Relaxed structures from a DFT study of one Sb atom on free-standing monolayer h-BN with a six-atom hole (one ring)

They can include metastable forms and reference structures, such as a clean host or a free molecule. Learned potentials proposed many of the starting structures, and made any amorphous part.

A slab (B33N33Sb, net moment 1 μB), relaxed in r2SCAN+rVV10:
67
Lattice="14.9964 0 0 -7.4982 12.9873 0 0 0 14" pbc="T T F"
N 3.659 0.722 0.022
N 6.209 0.723 0.017
N 8.747 0.723 0.014
N 11.296 0.721 0.016
Sb -0.015 0.919 0.03
B 4.948 1.43 0.021
B 7.478 1.428 0.016
B 10.008 1.43 0.015
B 2.496 1.496 0.026
B 12.459 1.496 0.019
N 2.452 2.906 0.033
N 4.961 2.877 0.024
N 7.478 2.874 0.017
N 9.996 2.877 0.015
N 12.505 2.905 0.023
N -0.019 2.962 0.042
B 3.726 3.614 0.03
B 6.224 3.588 0.022
B 8.733 3.588 0.016
B 11.23 3.614 0.019
B -1.251 3.658 0.032
B 1.212 3.658 0.038
N 6.224 5.032 0.023
N 8.732 5.032 0.017
N -1.27 5.089 0.028
N 1.23 5.09 0.035
N 3.722 5.051 0.031
N 11.235 5.051 0.018
B 7.478 5.74 0.02
B -2.52 5.796 0.021
B -0.02 5.811 0.031
B 2.48 5.797 0.032
B 4.974 5.758 0.028
B 9.983 5.758 0.017
N -2.52 7.231 0.018
N -0.02 7.243 0.026
N 2.48 7.231 0.029
N 4.97 7.198 0.028
N 7.478 7.187 0.021
N 9.987 7.198 0.016
B 6.213 7.883 0.025
B 8.743 7.883 0.017
B -3.764 7.954 0.016
B -1.271 7.962 0.02
B 1.23 7.962 0.026
B 3.724 7.954 0.028
N -3.769 9.381 0.016
N -1.271 9.397 0.017
N 1.23 9.396 0.021
N 3.728 9.381 0.024
N 6.2 9.352 0.025
N 8.756 9.352 0.016
B 7.478 9.739 0.021
B -2.527 10.116 0.016
B -0.02 10.116 0.018
B 2.487 10.116 0.021
B -4.993 10.175 0.017
B 4.953 10.174 0.024
N -5.09 11.545 0.019
N 5.049 11.545 0.021
N -2.545 11.554 0.017
N -0.02 11.557 0.015
N 2.504 11.554 0.017
B -3.872 12.215 0.019
B 3.831 12.214 0.017
B -1.292 12.26 0.016
B 1.251 12.26 0.015

A slab (B33N33Sb, net moment 1 μB), relaxed in r2SCAN+rVV10:
67
Lattice="14.9964 0 0 -7.4982 12.9873 0 0 0 14" pbc="T T F"
N 3.798 0.718 6.978
N 6.278 0.73 6.996
N 8.762 0.722 7.02
N 11.255 0.695 7.031
B 10.004 1.445 7.022
B 12.453 1.438 7.023
B 5.064 1.464 6.98
B 7.524 1.453 7.003
B 2.824 1.631 6.972
N 0.045 2.832 6.985
N 12.543 2.833 7.015
N 2.52 2.932 6.966
N 5.034 2.907 6.969
N 7.527 2.899 6.992
N 10.025 2.882 7.014
B -1.144 3.552 6.999
B 1.184 3.6 6.975
B 6.287 3.631 6.977
B 8.778 3.62 7.002
B 11.285 3.595 7.014
B 3.799 3.655 6.964
N -1.235 5.031 7.001
N 11.266 5.04 7.011
N 1.259 5.058 6.976
N 3.77 5.074 6.965
N 6.273 5.071 6.976
N 8.769 5.064 6.999
B -2.473 5.763 7.009
B 0.002 5.765 6.992
B 2.493 5.775 6.974
B 5.02 5.791 6.973
B 7.523 5.793 6.99
B 10.021 5.786 7.007
N -2.5 7.216 7.012
N -0.003 7.213 7.002
N 2.497 7.214 6.988
N 5.006 7.229 6.985
N 7.508 7.242 6.996
N 9.997 7.238 7.01
B -1.252 7.936 7.012
B 1.239 7.93 7.002
B 3.739 7.931 6.995
B 6.252 7.943 6.996
B -3.744 7.965 7.013
B 8.755 7.977 7.006
N -3.76 9.404 7.014
N -1.254 9.379 7.018
N 1.236 9.373 7.017
N 3.726 9.367 7.014
N 6.229 9.402 7.01
N 8.724 9.447 7.011
B -2.505 10.107 7.014
B -0.012 10.096 7.02
B 2.476 10.089 7.022
B 4.956 10.099 7.021
B 7.472 10.066 7.012
B -4.995 10.222 7.009
N -0.003 11.544 7.021
N 2.476 11.532 7.032
N 4.943 11.513 7.036
N -5.024 11.612 7
N -2.49 11.55 7.007
B -3.789 12.214 6.996
B 3.724 12.232 7.035
B -1.252 12.26 7.009
B 1.238 12.261 7.025
Sb 6.711 12.537 7.028

A slab (B33N33Sb, net moment 1 μB), relaxed in r2SCAN+rVV10:
67
Lattice="14.9964 0 0 -7.4982 12.9873 0 0 0 14" pbc="T T F"
N 3.786 0.711 7.034
N 6.267 0.722 7.011
N 8.75 0.715 6.992
N 11.244 0.687 6.986
B 7.512 1.446 7.002
B 9.992 1.437 6.992
B 12.439 1.433 6.998
B 5.052 1.457 7.021
B 2.812 1.624 7.035
N 0.033 2.825 7.028
N 12.531 2.826 7.007
N 2.508 2.924 7.031
N 5.022 2.9 7.017
N 7.515 2.891 7.002
N 10.013 2.875 6.998
B -1.155 3.545 7.017
B 1.172 3.593 7.024
B 3.787 3.647 7.018
B 6.275 3.623 7.006
B 8.766 3.613 7
B 11.272 3.588 7.003
N -1.247 5.024 7.011
N 11.254 5.034 7.006
N 1.247 5.051 7.012
N 3.758 5.066 7.007
N 6.261 5.063 7.001
N 8.757 5.056 7.001
B -2.486 5.757 7.008
B -0.011 5.758 7.008
B 2.481 5.768 7.004
B 5.007 5.783 6.999
B 7.511 5.786 6.999
B 10.009 5.78 7.004
N -2.513 7.209 7.006
N -0.016 7.206 7
N 2.484 7.207 6.992
N 4.993 7.221 6.989
N 7.496 7.235 6.997
N 9.985 7.231 7.006
B -1.265 7.929 7.002
B 1.226 7.923 6.992
B 3.727 7.923 6.985
B 6.24 7.935 6.99
B -3.757 7.958 7.008
B 8.742 7.97 7.003
N -3.772 9.397 7.013
N -1.266 9.372 7.002
N 1.224 9.366 6.986
N 3.714 9.359 6.975
N 6.216 9.393 6.985
N 8.711 9.44 7.007
B -2.518 10.1 7.01
B -0.024 10.089 6.994
B 2.464 10.081 6.977
B 4.945 10.09 6.973
B 7.459 10.062 6.998
B -5.008 10.215 7.018
N -2.502 11.543 7.016
N -0.015 11.537 6.996
N 2.465 11.525 6.976
N 4.932 11.505 6.965
N -5.036 11.605 7.028
B -3.801 12.207 7.027
B 3.714 12.224 6.974
B -1.263 12.253 7.008
B 1.227 12.254 6.988
Sb 6.706 12.519 6.983
